Relaxed surfaces of Si2OsMo4Ru (P4mm)

Miller indices refer to the conventional cell with roughly a = 3.1 Å, c = 11.8 Å. A slab's termination, or an adsorbate's site, needn't be the most stable one. Unless it was free, the lattice is the bulk crystal's, which may come from another functional.

A (001) slab (4 Mo, 1 Os, 1 Ru and 2 Si atoms), relaxed in r2SCAN with the first 4 atoms held:
8
Lattice="3.1294 0 0 0 3.1294 0 0 0 24.4989" pbc="T T F"
Ru 1.565 1.565 6.165
Si 0 0 7.034
Si 1.565 1.565 8.503
Os 0 0 9.6
Mo 1.565 1.565 11.456
Mo 0 0 12.888
Mo 1.565 1.565 14.56
Mo 0 0 15.917

A (001) slab with H2O added as an adsorbate (2 H, 16 Mo, 1 O, 4 Os, 4 Ru and 8 Si atoms), relaxed in r2SCAN with the first 16 atoms held:
35
Lattice="6.2588 0 0 0 6.2588 0 0 0 24.4989" pbc="T T F"
Ru 1.565 1.565 6.165
Ru 4.694 1.565 6.165
Ru 1.565 4.694 6.165
Ru 4.694 4.694 6.165
Si 0 0 7.034
Si 3.129 0 7.034
Si 0 3.129 7.034
Si 3.129 3.129 7.034
Si 1.565 1.565 8.503
Si 4.694 1.565 8.503
Si 1.565 4.694 8.503
Si 4.694 4.694 8.503
Os 0 0 9.6
Os 3.129 0 9.6
Os 0 3.129 9.6
Os 3.129 3.129 9.6
Mo 1.567 1.563 11.457
Mo 4.694 1.563 11.458
Mo 1.562 4.691 11.461
Mo 4.699 4.691 11.461
Mo 0.001 0.006 12.891
Mo 0.001 3.132 12.892
Mo 3.13 3.132 12.881
Mo 3.13 6.255 12.882
Mo 1.574 1.559 14.549
Mo 4.688 1.56 14.551
Mo 1.567 4.693 14.568
Mo 4.695 4.694 14.57
Mo 0.012 2.99 15.924
Mo 3.128 3.216 15.929
Mo 3.135 6.204 15.911
Mo 6.253 0.1 15.971
H 5.461 5.194 18.21
O 6.217 5.809 18.206
H 0.742 5.238 18.277

A (001) slab with H2O added as an adsorbate (2 H, 16 Mo, 1 O, 4 Os, 4 Ru and 8 Si atoms), relaxed in r2SCAN with the first 16 atoms held:
35
Lattice="6.2588 0 0 0 6.2588 0 0 0 24.4989" pbc="T T F"
Mo 0 0 6.075
Mo 3.129 0 6.075
Mo 0 3.129 6.075
Mo 3.129 3.129 6.075
Mo 1.565 1.565 7.43
Mo 4.694 1.565 7.43
Mo 1.565 4.694 7.43
Mo 4.694 4.694 7.43
Mo 0 0 9.107
Mo 3.129 0 9.107
Mo 0 3.129 9.107
Mo 3.129 3.129 9.107
Mo 1.565 1.565 10.527
Mo 4.694 1.565 10.527
Mo 1.565 4.694 10.527
Mo 4.694 4.694 10.527
Os 0.027 0.029 12.377
Os 3.102 0.032 12.374
Os 0.027 3.1 12.377
Os 3.102 3.097 12.374
Si 1.566 1.565 13.526
Si 4.695 1.565 13.485
Si 1.567 4.694 13.482
Si 4.692 4.694 13.451
Si 0.005 0.006 14.946
Si 0.005 3.123 14.946
Si 3.118 0.01 14.953
Si 3.118 3.119 14.953
Ru 4.698 1.565 15.823
Ru 1.56 4.694 15.821
Ru 4.698 4.694 15.801
Ru 1.552 1.565 15.883
O 1.324 1.565 18.194
H 0.745 0.799 18.306
H 0.745 2.331 18.306

A (001) slab with NH3 added as an adsorbate (3 H, 16 Mo, 1 N, 4 Os, 4 Ru and 8 Si atoms), relaxed in r2SCAN with the first 16 atoms held:
36
Lattice="6.2588 0 0 0 6.2588 0 0 0 24.4989" pbc="T T F"
Mo 0 0 6.075
Mo 3.129 0 6.075
Mo 0 3.129 6.075
Mo 3.129 3.129 6.075
Mo 1.565 1.565 7.43
Mo 4.694 1.565 7.43
Mo 1.565 4.694 7.43
Mo 4.694 4.694 7.43
Mo 0 0 9.107
Mo 3.129 0 9.107
Mo 0 3.129 9.107
Mo 3.129 3.129 9.107
Mo 1.565 1.565 10.527
Mo 4.694 1.565 10.527
Mo 1.565 4.694 10.527
Mo 4.694 4.694 10.527
Os 0.021 3.151 12.372
Os 3.108 3.151 12.372
Os 0.021 6.238 12.373
Os 3.108 6.238 12.373
Si 1.565 1.566 13.487
Si 4.694 1.567 13.462
Si 1.565 4.694 13.517
Si 4.694 4.694 13.487
Si 0.015 3.145 14.957
Si 3.115 3.145 14.957
Si 0.011 6.248 14.954
Si 3.119 6.248 14.954
Ru 1.565 1.564 15.826
Ru 4.694 1.566 15.806
Ru 4.694 4.696 15.826
Ru 1.565 4.699 15.9
N 1.565 4.789 18.136
H 1.565 3.861 18.544
H 0.742 5.286 18.457
H 2.388 5.286 18.457

A (001) slab with NH3 added as an adsorbate (3 H, 16 Mo, 1 N, 4 Os, 4 Ru and 8 Si atoms), relaxed in r2SCAN with the first 16 atoms held:
36
Lattice="6.2588 0 0 0 6.2588 0 0 0 24.4989" pbc="T T F"
Ru 1.565 1.565 6.165
Ru 4.694 1.565 6.165
Ru 1.565 4.694 6.165
Ru 4.694 4.694 6.165
Si 0 0 7.034
Si 3.129 0 7.034
Si 0 3.129 7.034
Si 3.129 3.129 7.034
Si 1.565 1.565 8.503
Si 4.694 1.565 8.503
Si 1.565 4.694 8.503
Si 4.694 4.694 8.503
Os 0 0 9.6
Os 3.129 0 9.6
Os 0 3.129 9.6
Os 3.129 3.129 9.6
Mo 1.562 1.567 11.459
Mo 4.697 1.562 11.461
Mo 1.566 4.692 11.456
Mo 4.692 4.697 11.459
Mo 0.002 3.127 12.89
Mo 3.135 3.123 12.887
Mo 0.001 6.257 12.887
Mo 3.131 6.256 12.889
Mo 1.565 1.57 14.559
Mo 4.698 1.56 14.566
Mo 1.572 4.686 14.55
Mo 4.688 4.693 14.558
Mo 3.039 0.084 15.923
Mo 6.172 3.223 15.924
Mo 0.099 6.157 15.937
Mo 3.218 3.037 15.989
N 3.225 3.004 18.282
H 3.904 2.338 18.637
H 2.305 2.742 18.625
H 3.454 3.925 18.645

A (110) slab (16 Mo, 4 Os, 4 Ru and 8 Si atoms), relaxed in r2SCAN:
32
Lattice="4.4257 0 0 0 11.8064 0 0 0 21.2185" pbc="T T F"
Si 2.213 1.478 7.163
Si 0 11.781 7.186
Mo 0 5.833 7.321
Mo 2.213 7.373 7.335
Mo 2.213 4.267 7.373
Mo 0 8.915 7.382
Os 0 2.54 7.514
Ru 2.213 10.754 7.503
Mo 2.213 5.794 9.445
Mo 2.213 8.888 9.437
Si 2.213 0.011 9.517
Si 0 1.371 9.503
Os 2.213 2.502 9.535
Mo 0 4.346 9.484
Mo 0 7.448 9.458
Ru 0 10.737 9.513
Si 0 0.011 11.702
Si 2.213 1.371 11.715
Os 0 2.502 11.684
Mo 2.213 4.346 11.735
Ru 2.213 10.737 11.706
Mo 0 5.794 11.773
Mo 2.213 7.448 11.76
Mo 0 8.888 11.782
Os 2.213 2.54 13.704
Ru 0 10.754 13.716
Mo 0 4.267 13.845
Mo 2.213 8.915 13.837
Mo 2.213 5.833 13.898
Mo 0 7.373 13.884
Si 2.213 11.781 14.032
Si 0 1.478 14.056

A (110) slab with H2O added as an adsorbate (2 H, 32 Mo, 1 O, 8 Os, 8 Ru and 16 Si atoms), relaxed in r2SCAN with the first 32 atoms held:
67
Lattice="8.8513 0 0 0 11.8064 0 0 0 21.2185" pbc="T T F"
Si 2.213 1.478 5.913
Si 6.638 1.478 5.913
Si 0 11.781 5.936
Si 4.426 11.781 5.936
Mo 2.213 4.267 6.123
Mo 6.638 4.267 6.123
Mo 0 5.833 6.071
Mo 4.426 5.833 6.071
Mo 2.213 7.373 6.085
Mo 6.638 7.373 6.085
Mo 0 8.915 6.132
Mo 4.426 8.915 6.132
Os 0 2.54 6.264
Os 4.426 2.54 6.264
Ru 2.213 10.754 6.253
Ru 6.638 10.754 6.253
Mo 0 4.346 8.234
Mo 4.426 4.346 8.234
Mo 2.213 5.794 8.195
Mo 6.638 5.794 8.195
Mo 0 7.448 8.208
Mo 4.426 7.448 8.208
Mo 2.213 8.888 8.187
Mo 6.638 8.888 8.187
Si 2.213 0.011 8.267
Si 6.638 0.011 8.267
Si 0 1.371 8.253
Si 4.426 1.371 8.253
Os 2.213 2.502 8.285
Os 6.638 2.502 8.285
Ru 0 10.737 8.263
Ru 4.426 10.737 8.263
Os 0 2.501 10.434
Os 4.426 2.502 10.433
Ru 6.636 10.734 10.45
Si 0.001 0.008 10.454
Si 4.425 0.011 10.456
Si 2.213 1.374 10.466
Si 6.638 1.369 10.465
Mo 6.64 4.348 10.483
Mo 2.213 4.356 10.493
Mo 4.432 5.795 10.516
Mo 8.846 5.799 10.52
Mo 2.212 7.454 10.515
Mo 6.641 7.454 10.5
Mo 0.014 8.886 10.539
Mo 4.406 8.886 10.535
Ru 2.218 10.727 10.469
Os 2.214 2.538 12.461
Os 6.639 2.535 12.455
Ru 0.003 10.759 12.472
Ru 4.422 10.756 12.475
Mo 4.437 4.272 12.59
Mo 8.842 4.272 12.591
Mo 2.217 5.818 12.631
Mo 4.443 7.379 12.611
Mo 8.85 7.384 12.625
Mo 6.635 8.908 12.591
Mo 6.642 5.836 12.654
Mo 2.208 8.953 12.7
Si -0.001 1.481 12.813
Si 4.428 1.482 12.813
Si 2.215 11.801 12.77
Si 6.637 11.779 12.785
O 2.361 8.958 14.99
H 3.098 9.563 15.159
H 2.645 8.086 15.29

A (110) slab with H2O added as an adsorbate (2 H, 32 Mo, 1 O, 8 Os, 8 Ru and 16 Si atoms), relaxed in r2SCAN with the first 32 atoms held:
67
Lattice="8.8513 0 0 0 11.8064 0 0 0 21.2185" pbc="T T F"
Si 2.213 1.478 5.913
Si 6.638 1.478 5.913
Si 0 11.781 5.936
Si 4.426 11.781 5.936
Mo 2.213 4.267 6.123
Mo 6.638 4.267 6.123
Mo 0 5.833 6.071
Mo 4.426 5.833 6.071
Mo 2.213 7.373 6.085
Mo 6.638 7.373 6.085
Mo 0 8.915 6.132
Mo 4.426 8.915 6.132
Os 0 2.54 6.264
Os 4.426 2.54 6.264
Ru 2.213 10.754 6.253
Ru 6.638 10.754 6.253
Mo 0 4.346 8.234
Mo 4.426 4.346 8.234
Mo 2.213 5.794 8.195
Mo 6.638 5.794 8.195
Mo 0 7.448 8.208
Mo 4.426 7.448 8.208
Mo 2.213 8.888 8.187
Mo 6.638 8.888 8.187
Si 2.213 0.011 8.267
Si 6.638 0.011 8.267
Si 0 1.371 8.253
Si 4.426 1.371 8.253
Os 2.213 2.502 8.285
Os 6.638 2.502 8.285
Ru 0 10.737 8.263
Ru 4.426 10.737 8.263
Si 8.848 0.016 10.445
Os 4.423 2.502 10.435
Os 8.847 2.507 10.432
Si 4.416 0.009 10.457
Si 2.207 1.374 10.468
Si 6.635 1.371 10.466
Mo 2.219 4.349 10.493
Mo 6.638 4.348 10.486
Mo 4.434 5.793 10.516
Mo 8.834 5.793 10.518
Mo 6.645 7.442 10.513
Mo 2.202 7.452 10.509
Mo 0.003 8.878 10.537
Mo 4.424 8.888 10.538
Ru 2.199 10.735 10.461
Ru 6.631 10.738 10.451
Os 2.206 2.536 12.463
Os 6.633 2.536 12.458
Ru 4.418 10.757 12.478
Ru 8.837 10.768 12.461
Mo 4.438 4.272 12.598
Mo 8.841 4.275 12.607
Mo 2.21 5.798 12.603
Mo 4.416 7.372 12.632
Mo 2.211 8.919 12.626
Mo 6.611 8.927 12.583
Mo 6.648 5.843 12.661
Mo 8.838 7.407 12.681
Si 4.42 1.477 12.812
Si 8.846 1.482 12.811
Si 2.197 11.785 12.782
Si 6.629 11.783 12.789
O 1.069 8.39 14.64
H 0.619 9.158 15.026
H 1.554 7.902 15.319

A (110) slab with NH3 added as an adsorbate (3 H, 32 Mo, 1 N, 8 Os, 8 Ru and 16 Si atoms), relaxed in r2SCAN with the first 32 atoms held:
68
Lattice="8.8513 0 0 0 11.8064 0 0 0 21.2185" pbc="T T F"
Si 2.213 1.478 5.913
Si 6.638 1.478 5.913
Si 0 11.781 5.936
Si 4.426 11.781 5.936
Mo 2.213 4.267 6.123
Mo 6.638 4.267 6.123
Mo 0 5.833 6.071
Mo 4.426 5.833 6.071
Mo 2.213 7.373 6.085
Mo 6.638 7.373 6.085
Mo 0 8.915 6.132
Mo 4.426 8.915 6.132
Os 0 2.54 6.264
Os 4.426 2.54 6.264
Ru 2.213 10.754 6.253
Ru 6.638 10.754 6.253
Mo 0 4.346 8.234
Mo 4.426 4.346 8.234
Mo 2.213 5.794 8.195
Mo 6.638 5.794 8.195
Mo 0 7.448 8.208
Mo 4.426 7.448 8.208
Mo 2.213 8.888 8.187
Mo 6.638 8.888 8.187
Si 2.213 0.011 8.267
Si 6.638 0.011 8.267
Si 0 1.371 8.253
Si 4.426 1.371 8.253
Os 2.213 2.502 8.285
Os 6.638 2.502 8.285
Ru 0 10.737 8.263
Ru 4.426 10.737 8.263
Os 4.426 2.503 10.427
Os 8.85 2.512 10.444
Si 0 0.005 10.454
Si 4.426 0.013 10.452
Si 2.212 1.372 10.467
Si 6.639 1.372 10.468
Mo 2.196 4.349 10.501
Mo 6.657 4.35 10.501
Mo 0 5.792 10.528
Mo 4.425 5.788 10.511
Mo 2.218 7.443 10.5
Mo 6.633 7.443 10.502
Mo 0 8.875 10.544
Mo 4.426 8.887 10.53
Ru 2.215 10.735 10.455
Ru 6.638 10.735 10.455
Os 2.21 2.527 12.465
Os 6.647 2.528 12.467
Ru 0.002 10.746 12.471
Ru 4.428 10.752 12.465
Mo 4.425 4.282 12.596
Mo 2.22 5.823 12.631
Mo 6.628 5.823 12.63
Mo 0 7.383 12.622
Mo 4.426 7.368 12.638
Mo 2.226 8.911 12.58
Mo 6.625 8.911 12.582
Mo 0.005 4.225 12.734
Si 0.002 1.445 12.78
Si 4.428 1.478 12.806
Si 2.218 11.772 12.789
Si 6.638 11.772 12.791
N 8.848 4.259 15.02
H 0.796 3.726 15.343
H 8.005 3.793 15.336
H 0.033 5.177 15.444

A (110) slab with NH3 added as an adsorbate (3 H, 32 Mo, 1 N, 8 Os, 8 Ru and 16 Si atoms), relaxed in r2SCAN with the first 32 atoms held:
68
Lattice="8.8513 0 0 0 11.8064 0 0 0 21.2185" pbc="T T F"
Si 2.213 1.478 5.913
Si 6.638 1.478 5.913
Si 0 11.781 5.936
Si 4.426 11.781 5.936
Mo 2.213 4.267 6.123
Mo 6.638 4.267 6.123
Mo 0 5.833 6.071
Mo 4.426 5.833 6.071
Mo 2.213 7.373 6.085
Mo 6.638 7.373 6.085
Mo 0 8.915 6.132
Mo 4.426 8.915 6.132
Os 0 2.54 6.264
Os 4.426 2.54 6.264
Ru 2.213 10.754 6.253
Ru 6.638 10.754 6.253
Mo 0 4.346 8.234
Mo 4.426 4.346 8.234
Mo 2.213 5.794 8.195
Mo 6.638 5.794 8.195
Mo 0 7.448 8.208
Mo 4.426 7.448 8.208
Mo 2.213 8.888 8.187
Mo 6.638 8.888 8.187
Si 2.213 0.011 8.267
Si 6.638 0.011 8.267
Si 0 1.371 8.253
Si 4.426 1.371 8.253
Os 2.213 2.502 8.285
Os 6.638 2.502 8.285
Ru 0 10.737 8.263
Ru 4.426 10.737 8.263
Os 0 2.521 10.404
Os 4.426 2.502 10.429
Si 0 0.023 10.465
Si 4.426 0.013 10.452
Si 2.2 1.376 10.469
Si 6.652 1.376 10.47
Mo 2.217 4.348 10.48
Mo 6.635 4.348 10.479
Mo 0 5.8 10.518
Mo 4.426 5.794 10.527
Mo 2.214 7.448 10.508
Mo 6.638 7.448 10.508
Mo 0 8.887 10.53
Mo 4.426 8.889 10.535
Ru 2.206 10.739 10.457
Ru 6.646 10.739 10.457
Os 2.197 2.535 12.461
Os 6.656 2.538 12.461
Ru 0 10.746 12.475
Ru 4.426 10.753 12.465
Mo 0 4.255 12.568
Mo 4.426 4.267 12.595
Mo 0 7.375 12.632
Mo 4.426 7.368 12.636
Mo 2.216 8.908 12.588
Mo 6.636 8.908 12.588
Mo 2.213 5.823 12.654
Mo 6.638 5.823 12.654
Si 4.426 1.482 12.798
Si 2.205 11.789 12.766
Si 6.648 11.788 12.766
Si 0.001 1.483 13.063
N 8.848 1.334 15.073
H 0.257 0.395 15.366
H 7.918 1.55 15.423
H 0.662 2.003 15.455
